Relaxed crystal structures

GeSi4C5 (P21), relaxed in r2SCAN:
{"group": "P2_1", "cell": {"a": 5.374, "b": 5.101, "c": 8.211, "beta": 109.1}, "sites": [["Ge", "2a", 0.9342, 0, 0.1998], ["Si", "2a", 0.3351, -0.0009, 0.0005], ["Si", "2a", 0.5352, -0.0026, 0.402], ["Si", "2a", 0.1341, -0.0012, 0.6005], ["Si", "2a", 0.7278, -0.0011, 0.7973], ["C", "2a", 0.935, 0.3897, 0.1991], ["C", "2a", 0.3422, 0.3698, 0.0081], ["C", "2a", 0.5358, 0.3715, 0.4012], ["C", "2a", 0.1343, 0.3699, 0.5922], ["C", "2a", 0.7193, 0.3702, 0.7992]]}

GeSiH2Cl2 (Pmmn), relaxed in r2SCAN:
{"group": "Pmmn", "origin": 2, "cell": {"a": 11.919, "b": 3.978, "c": 6.087}, "sites": [["Si", "2a", 0.25, 0.25, 1.0037], ["Ge", "2b", 0.25, 0.75, 0.7898], ["Cl", "4f", 0.3899, 0.25, 0.2026], ["H", "4f", 0.646, 0.25, 0.3567]]}

GeSi3H2Cl2 (Pm), relaxed in r2SCAN:
{"group": "Pm", "cell": {"a": 6.772, "b": 3.913, "c": 6.594, "beta": 89.97}, "sites": [["Ge", "1a", 0, 0, 0.295], ["Si", "1b", 0.4996, 0.5, 0.2991], ["Si", "1a", 0.336, 0, 0.4076], ["Si", "1b", 0.8304, 0.5, 0.4068], ["H", "1a", 0.0003, 0, 0.0623], ["H", "1b", 0.4998, 0.5, 0.0732], ["Cl", "1a", 0.3341, 0, 0.7222], ["Cl", "1b", 0.8321, 0.5, 0.7212]]}

GeSi3H4 (Pm), relaxed in r2SCAN:
{"group": "Pm", "cell": {"a": 6.756, "b": 3.903, "c": 5.345, "beta": 90.01}, "sites": [["Ge", "1a", 0, 0, 0.395], ["Si", "1b", 0.4998, 0.5, 0.3975], ["Si", "1a", 0.3366, 0, 0.5309], ["Si", "1b", 0.8301, 0.5, 0.531], ["H", "1a", -0.0002, 0, 0.1076], ["H", "1b", 0.4996, 0.5, 0.1187], ["H", "1a", 0.3349, 0, 0.8096], ["H", "1b", 0.8317, 0.5, 0.8097]]}

Cs11Be3Ge4F13 (R3), relaxed in r2SCAN:
{"group": "R3", "cell": {"a": 13.388, "c": 15.72}, "sites": [["Ge", "3a", 0, 0, 0.0963], ["Ge", "9b", 0.1258, 0.0799, 0.9642], ["Cs", "3a", 0, 0, 0.7452], ["Cs", "9b", 0.6904, 0.7963, 0.0816], ["Cs", "3a", 0, 0, 0.343], ["Cs", "9b", 0.4261, 0.1949, 0.888], ["Cs", "9b", 0.2984, 0.2055, 0.1906], ["Be", "9b", 0.1489, 0.316, 0.3201], ["F", "3a", 0, 0, 0.5341], ["F", "9b", 0.1935, 0.2427, 0.3671], ["F", "9b", 0.0275, 0.2332, 0.2781], ["F", "9b", 0.134, 0.3975, 0.3826], ["F", "9b", 0.2335, 0.3844, 0.2465]]}
